Relaxed structures: Cmc21 Si2N2O(010) on P63/mmc WSe2(0001)

2 cells of Si2N2O(010) on 9 of WSe2(0001), with [101] along [11-20]; the film is strained by +2.1% and −3.4% in the plane and +0.4% along its normal. The learned potential PET-MAD placed the film on the substrate, for up to three pairs of terminations. DFT then relaxed up to 6 Å on each side of the interface, with the rest of the substrate held and the rest of the film rigid, and the same atoms of each slab alone.

The strained slab of Cmc21 Si2N2O(010) alone (56 N, 28 O and 56 Si atoms), relaxed in r2SCAN+rVV10:
140
Lattice="9.8979 0 0 -4.949 8.5719 0 0 0 32" pbc="T T F"
O 5.924 0.018 6.795
O 3.45 4.304 6.795
N 2.958 1.552 7.039
N 6.079 3.352 7.039
N 0.484 5.838 7.039
N 3.604 7.638 7.039
Si 7.448 0.181 7.327
Si 2.546 3.066 7.328
Si 4.974 4.467 7.327
Si 0.071 7.352 7.328
O -1.284 3.93 7.894
O -3.758 8.216 7.894
Si 2.564 0.442 8.221
Si 7.237 3.138 8.221
Si 0.09 4.728 8.221
Si 4.763 7.425 8.221
N 7.648 1.438 8.433
N 1.358 3.523 8.433
N 5.173 5.724 8.433
N -1.116 7.809 8.433
N 2.384 1.216 9.798
N 6.657 3.681 9.798
N -0.09 5.502 9.798
N 4.183 7.967 9.798
Si 8.509 0.997 9.9
Si 1.308 2.556 9.9
Si 6.034 5.283 9.9
Si -1.166 6.842 9.9
O -0.217 2.082 10.094
O -2.691 6.368 10.094
O 4.786 1.988 10.641
O 2.312 6.274 10.641
Si 3.561 1.002 11.035
Si 6.254 2.554 11.034
Si 1.087 5.288 11.035
Si 3.779 6.84 11.034
N 7.389 1.249 11.185
N 1.649 3.653 11.186
N 4.914 5.535 11.185
N -0.826 7.939 11.186
N 2.909 1.523 12.548
N 6.127 3.377 12.548
N 0.435 5.809 12.548
N 3.653 7.663 12.548
Si 7.483 0.399 12.687
Si 2.339 3.147 12.687
Si 5.008 4.685 12.687
Si -0.136 7.433 12.687
O 3.544 4.141 13.079
O 1.069 8.427 13.079
O -1.406 4.143 13.409
O -3.881 8.429 13.409
Si 2.534 0.399 13.799
Si 7.288 3.147 13.8
Si 0.059 4.685 13.799
Si 4.814 7.433 13.8
N 7.859 1.524 13.938
N 1.177 3.376 13.938
N 5.384 5.809 13.938
N -1.298 7.662 13.938
N 2.416 1.234 15.305
N 6.621 3.666 15.305
N -0.059 5.52 15.305
N 4.147 7.952 15.305
Si 8.525 1.004 15.444
Si 1.296 2.542 15.444
Si 6.05 5.29 15.444
Si -1.178 6.828 15.444
O -0.168 1.998 15.836
O -2.642 6.284 15.836
O 4.78 2 16.166
O 2.306 6.286 16.166
Si 3.576 1.004 16.557
Si 6.246 2.542 16.556
Si 1.102 5.29 16.557
Si 3.771 6.828 16.556
N 7.363 1.233 16.695
N 1.673 3.666 16.695
N 4.889 5.519 16.695
N -0.802 7.952 16.695
N 2.909 1.523 18.062
N 6.127 3.377 18.062
N 0.435 5.809 18.062
N 3.653 7.663 18.062
Si 7.483 0.399 18.201
Si 2.339 3.147 18.201
Si 5.008 4.685 18.201
Si -0.136 7.433 18.201
O 3.544 4.141 18.593
O 1.069 8.427 18.593
O -1.406 4.143 18.923
O -3.881 8.429 18.923
Si 2.534 0.399 19.313
Si 7.288 3.147 19.314
Si 0.059 4.685 19.313
Si 4.814 7.433 19.314
N 7.859 1.524 19.452
N 1.177 3.376 19.452
N 5.384 5.809 19.452
N -1.298 7.662 19.452
N 2.442 1.251 20.812
N 6.595 3.652 20.812
N -0.033 5.537 20.812
N 4.12 7.938 20.812
Si 8.51 1 20.961
Si 1.306 2.552 20.962
Si 6.035 5.286 20.961
Si -1.169 6.838 20.962
O -0.16 1.981 21.35
O -2.634 6.267 21.35
O 4.734 2.077 21.9
O 2.26 6.363 21.9
Si 3.559 0.997 22.098
Si 6.257 2.557 22.098
Si 1.084 5.283 22.098
Si 3.783 6.842 22.098
N 7.333 1.217 22.196
N 1.708 3.682 22.194
N 4.859 5.503 22.196
N -0.767 7.968 22.194
N 2.704 1.442 23.568
N 6.298 3.52 23.566
N 0.229 5.728 23.568
N 3.824 7.806 23.566
Si 7.514 0.443 23.772
Si 2.285 3.138 23.772
Si 5.04 4.729 23.772
Si -0.189 7.424 23.772
O 3.654 3.947 24.092
O 1.179 8.233 24.092
Si 2.493 0.179 24.663
Si 7.498 3.07 24.66
Si 0.019 4.465 24.663
Si 5.024 7.355 24.66
N 7.936 1.56 24.936
N 1.108 3.33 24.935
N 5.462 5.846 24.936
N -1.367 7.616 24.935
O 0.964 0.035 25.191
O -1.511 4.321 25.191

The interface (56 N, 28 O, 72 Se, 56 Si and 36 W atoms), relaxed in r2SCAN+rVV10:
248
Lattice="9.8979 0 0 -4.949 8.5719 0 0 0 60.48" pbc="T T F"
Se 1.656 0.946 7.825
Se 4.955 0.946 7.825
Se 8.255 0.946 7.825
Se 0.006 3.803 7.825
Se 3.306 3.803 7.825
Se 6.605 3.803 7.825
Se -1.643 6.66 7.825
Se 1.656 6.66 7.825
Se 4.955 6.66 7.825
W 0.004 1.898 9.489
W 3.303 1.898 9.489
W 6.602 1.898 9.489
W -1.646 4.755 9.489
W 1.653 4.755 9.489
W 4.953 4.755 9.489
W -3.296 7.613 9.489
W 0.004 7.613 9.489
W 3.303 7.613 9.489
Se 1.654 0.945 11.149
Se 4.953 0.945 11.149
Se 8.252 0.945 11.149
Se 0.004 3.802 11.149
Se 3.303 3.802 11.149
Se 6.603 3.802 11.149
Se -1.646 6.66 11.149
Se 1.653 6.66 11.149
Se 4.953 6.66 11.149
Se 0 1.905 14.465
Se 3.299 1.905 14.465
Se 6.599 1.905 14.465
Se -1.65 4.762 14.465
Se 1.65 4.762 14.465
Se 4.949 4.762 14.465
Se -3.299 7.619 14.465
Se 0 7.619 14.465
Se 3.299 7.619 14.465
W 1.65 0.952 16.131
W 4.949 0.952 16.131
W 8.248 0.952 16.131
W 0 3.81 16.131
W 3.299 3.81 16.131
W 6.599 3.81 16.131
W -1.65 6.667 16.131
W 1.65 6.667 16.131
W 4.949 6.667 16.131
Se 0 1.905 17.798
Se 3.299 1.905 17.798
Se 6.599 1.905 17.798
Se -1.65 4.762 17.798
Se 1.65 4.762 17.798
Se 4.949 4.762 17.798
Se -3.299 7.619 17.798
Se 0 7.619 17.798
Se 3.299 7.619 17.798
Se 1.65 0.952 21.007
Se 4.949 0.952 21.007
Se 8.248 0.952 21.007
Se 0 3.81 21.007
Se 3.299 3.81 21.007
Se 6.599 3.81 21.007
Se -1.65 6.667 21.007
Se 1.65 6.667 21.007
Se 4.949 6.667 21.007
W 0 1.905 22.673
W 3.299 1.905 22.673
W 6.599 1.905 22.673
W -1.65 4.762 22.673
W 1.65 4.762 22.673
W 4.949 4.762 22.673
W -3.299 7.619 22.673
W 0 7.619 22.673
W 3.299 7.619 22.673
Se 1.65 0.952 24.339
Se 4.949 0.952 24.339
Se 8.248 0.952 24.339
Se 0 3.81 24.339
Se 3.299 3.81 24.339
Se 6.599 3.81 24.339
Se -1.65 6.667 24.339
Se 1.65 6.667 24.339
Se 4.949 6.667 24.339
Se -0.034 1.918 27.63
Se 3.266 1.923 27.63
Se 6.56 1.916 27.625
Se -1.684 4.77 27.622
Se 1.613 4.773 27.628
Se 4.918 4.78 27.635
Se -3.34 7.641 27.622
Se -0.044 7.631 27.636
Se 3.253 7.63 27.623
W 1.615 0.968 29.297
W 4.913 0.971 29.299
W 8.209 0.964 29.289
W -0.038 3.822 29.296
W 3.264 3.828 29.297
W 6.575 3.82 29.294
W -1.706 6.671 29.288
W 1.607 6.672 29.297
W 4.913 6.695 29.29
Se 4.936 4.792 30.947
Se -0.07 7.618 30.944
Se 3.254 7.632 30.947
Se -0.038 1.917 30.967
Se 3.266 1.926 30.953
Se 6.569 1.92 30.962
Se -1.686 4.772 30.969
Se 1.608 4.767 30.964
Se -3.34 7.638 30.968
O 5.956 0.102 33.583
O 3.441 4.362 33.584
N 6.056 3.357 34.131
N 0.567 5.906 34.13
N 2.994 1.603 34.152
Si 4.944 4.508 34.22
Si 0.128 7.445 34.221
N 3.618 7.677 34.152
Si 7.425 0.219 34.28
Si 2.602 3.149 34.277
N 7.408 1.316 35.527
N 1.658 3.712 35.524
N 4.944 5.596 35.49
N -0.815 7.987 35.49
Si 3.581 1.065 35.624
Si 6.24 2.609 35.619
Si 1.124 5.37 35.618
Si 3.791 6.899 35.623
O 4.866 1.915 36.157
O 2.413 6.211 36.156
O -0.164 2.078 36.379
O -2.632 6.355 36.379
Si 8.575 1.049 36.791
Si 1.307 2.569 36.789
Si 6.096 5.33 36.773
Si -1.16 6.856 36.774
N 2.427 1.268 36.911
N 6.649 3.708 36.903
N -0.033 5.566 36.902
N 4.192 8 36.912
N 7.891 1.562 38.281
N 1.205 3.419 38.28
N 5.408 5.84 38.268
N -1.26 7.708 38.268
Si 2.561 0.44 38.416
Si 7.31 3.188 38.409
Si 0.086 4.733 38.409
Si 4.841 7.469 38.416
O -1.382 4.188 38.798
O -3.845 8.453 38.825
O 3.569 4.184 39.138
O 1.095 8.471 39.138
Si 7.511 0.437 39.531
Si 2.368 3.185 39.531
Si 5.037 4.723 39.531
Si -0.107 7.471 39.531
N 2.938 1.562 39.669
N 6.154 3.414 39.669
N 0.464 5.847 39.669
N 3.68 7.7 39.669
N 7.393 1.272 41.036
N 1.701 3.704 41.036
N 4.919 5.558 41.036
N -0.774 7.99 41.036
Si 3.604 1.043 41.175
Si 6.274 2.58 41.175
Si 1.13 5.329 41.175
Si 3.799 6.866 41.175
O 4.81 2.036 41.567
O 2.335 6.322 41.567
O -0.14 2.038 41.898
O -2.615 6.324 41.898
Si 8.554 1.042 42.288
Si 1.325 2.58 42.288
Si 6.079 5.328 42.288
Si -1.149 6.866 42.288
N 2.443 1.271 42.426
N 6.65 3.704 42.426
N -0.032 5.557 42.426
N 4.176 7.99 42.426
N 7.887 1.561 43.793
N 1.207 3.415 43.793
N 5.412 5.847 43.793
N -1.268 7.701 43.793
Si 2.562 0.437 43.932
Si 7.316 3.186 43.932
Si 0.088 4.723 43.932
Si 4.842 7.471 43.932
O -1.377 4.179 44.324
O -3.851 8.465 44.324
O 3.572 4.181 44.655
O 1.097 8.467 44.655
Si 7.511 0.437 45.044
Si 2.368 3.185 45.045
Si 5.037 4.723 45.044
Si -0.107 7.471 45.045
N 2.938 1.562 45.183
N 6.154 3.414 45.183
N 0.464 5.847 45.183
N 3.68 7.7 45.183
N 7.393 1.272 46.55
N 1.701 3.704 46.55
N 4.919 5.558 46.55
N -0.774 7.99 46.55
Si 3.604 1.043 46.689
Si 6.274 2.58 46.689
Si 1.13 5.329 46.689
Si 3.799 6.866 46.689
O 4.81 2.036 47.081
O 2.335 6.322 47.081
O -0.139 2.034 47.398
O -2.614 6.32 47.398
Si 8.555 1.042 47.8
Si 1.322 2.583 47.801
Si 6.08 5.328 47.8
Si -1.153 6.869 47.801
N 2.443 1.276 47.939
N 6.654 3.705 47.936
N -0.031 5.562 47.939
N 4.18 7.991 47.936
N 7.903 1.571 49.304
N 1.191 3.412 49.304
N 5.428 5.857 49.304
N -1.284 7.698 49.304
Si 2.547 0.426 49.43
Si 7.336 3.189 49.429
Si 0.073 4.712 49.43
Si 4.862 7.475 49.429
O -1.4 4.219 49.833
O -3.875 8.505 49.833
O 3.625 4.086 50.023
O 1.15 8.372 50.023
Si 7.481 0.469 50.578
Si 2.355 3.224 50.579
Si 5.007 4.755 50.578
Si -0.119 7.51 50.579
N 2.917 1.577 50.692
N 6.155 3.446 50.689
N 0.443 5.863 50.692
N 3.68 7.732 50.689
Si 3.864 1.025 51.945
Si 6.159 2.353 51.945
Si 1.39 5.311 51.945
Si 3.684 6.639 51.945
N 7.291 1.228 52.056
N 1.8 3.769 52.06
N 4.816 5.514 52.056
N -0.675 8.055 52.06
O 4.694 2.236 52.672
O 2.22 6.522 52.672

The strained slab of Cmc21 Si2N2O(010) alone (56 N, 28 O and 56 Si atoms), relaxed in r2SCAN+rVV10:
140
Lattice="9.8979 0 0 -4.949 8.5719 0 0 0 33.6" pbc="T T F"
O 5.94 0.074 7.234
O 3.465 4.36 7.234
N 3.024 1.614 7.838
N 6.064 3.369 7.838
N 0.549 5.9 7.838
N 3.59 7.655 7.838
Si 7.403 0.202 7.955
Si 2.622 3.157 7.955
Si 4.929 4.488 7.955
Si 0.148 7.443 7.955
N 7.399 1.302 9.207
N 1.671 3.711 9.206
N 4.925 5.588 9.207
N -0.803 7.997 9.206
Si 3.59 1.077 9.317
Si 6.247 2.609 9.317
Si 1.115 5.363 9.317
Si 3.772 6.895 9.317
O 4.871 1.924 9.864
O 2.397 6.21 9.864
O -0.165 2.077 10.067
O -2.64 6.363 10.068
Si 8.571 1.045 10.474
Si 1.309 2.568 10.474
Si 6.097 5.33 10.474
Si -1.166 6.854 10.474
N 2.428 1.268 10.6
N 6.662 3.711 10.6
N -0.046 5.554 10.6
N 4.187 7.997 10.6
N 7.888 1.557 11.968
N 1.207 3.417 11.968
N 5.413 5.843 11.968
N -1.268 7.703 11.968
Si 2.558 0.44 12.106
Si 7.313 3.183 12.106
Si 0.084 4.726 12.106
Si 4.839 7.469 12.106
O -1.378 4.174 12.51
O -3.852 8.46 12.51
O 3.568 4.182 12.83
O 1.094 8.468 12.83
Si 7.51 0.434 13.222
Si 2.367 3.183 13.222
Si 5.036 4.721 13.222
Si -0.108 7.468 13.222
N 2.937 1.559 13.36
N 6.153 3.411 13.361
N 0.463 5.845 13.36
N 3.679 7.697 13.361
N 7.392 1.269 14.728
N 1.7 3.701 14.727
N 4.918 5.555 14.728
N -0.775 7.987 14.727
Si 3.603 1.04 14.867
Si 6.273 2.577 14.866
Si 1.129 5.326 14.867
Si 3.798 6.863 14.866
O 4.809 2.033 15.259
O 2.334 6.319 15.259
O -0.141 2.035 15.589
O -2.616 6.321 15.589
Si 8.553 1.04 15.979
Si 1.324 2.577 15.979
Si 6.079 5.325 15.979
Si -1.15 6.863 15.979
N 2.442 1.268 16.118
N 6.649 3.702 16.117
N -0.033 5.554 16.118
N 4.175 7.988 16.117
N 7.886 1.558 17.485
N 1.206 3.412 17.485
N 5.412 5.844 17.485
N -1.268 7.698 17.485
Si 2.561 0.434 17.623
Si 7.315 3.183 17.624
Si 0.087 4.72 17.623
Si 4.841 7.469 17.624
O -1.378 4.176 18.016
O -3.852 8.462 18.016
O 3.571 4.178 18.346
O 1.096 8.464 18.346
Si 7.51 0.434 18.736
Si 2.367 3.183 18.736
Si 5.036 4.721 18.736
Si -0.108 7.468 18.736
N 2.937 1.559 18.874
N 6.153 3.411 18.875
N 0.463 5.845 18.874
N 3.679 7.697 18.875
N 7.392 1.269 20.242
N 1.7 3.701 20.241
N 4.918 5.555 20.242
N -0.775 7.987 20.241
Si 3.603 1.04 20.381
Si 6.273 2.577 20.38
Si 1.129 5.326 20.381
Si 3.798 6.863 20.38
O 4.809 2.033 20.773
O 2.334 6.319 20.773
O -0.14 2.031 21.089
O -2.615 6.317 21.089
Si 8.554 1.039 21.492
Si 1.321 2.58 21.492
Si 6.079 5.325 21.492
Si -1.154 6.866 21.492
N 2.442 1.274 21.631
N 6.653 3.702 21.628
N -0.032 5.56 21.631
N 4.179 7.988 21.628
N 7.902 1.569 22.995
N 1.19 3.41 22.996
N 5.428 5.854 22.995
N -1.285 7.696 22.996
Si 2.546 0.423 23.121
Si 7.335 3.186 23.12
Si 0.072 4.709 23.121
Si 4.861 7.472 23.12
O -1.401 4.217 23.524
O -3.876 8.502 23.524
O 3.624 4.083 23.714
O 1.15 8.369 23.714
Si 7.481 0.466 24.269
Si 2.354 3.221 24.27
Si 5.006 4.752 24.269
Si -0.12 7.507 24.27
N 2.916 1.574 24.383
N 6.154 3.443 24.381
N 0.442 5.86 24.383
N 3.679 7.729 24.381
Si 3.863 1.022 25.636
Si 6.158 2.35 25.636
Si 1.389 5.308 25.636
Si 3.684 6.636 25.636
N 7.29 1.225 25.748
N 4.815 5.511 25.748
N 1.799 3.766 25.751
N -0.676 8.052 25.751
O 4.694 2.233 26.364
O 2.219 6.519 26.364
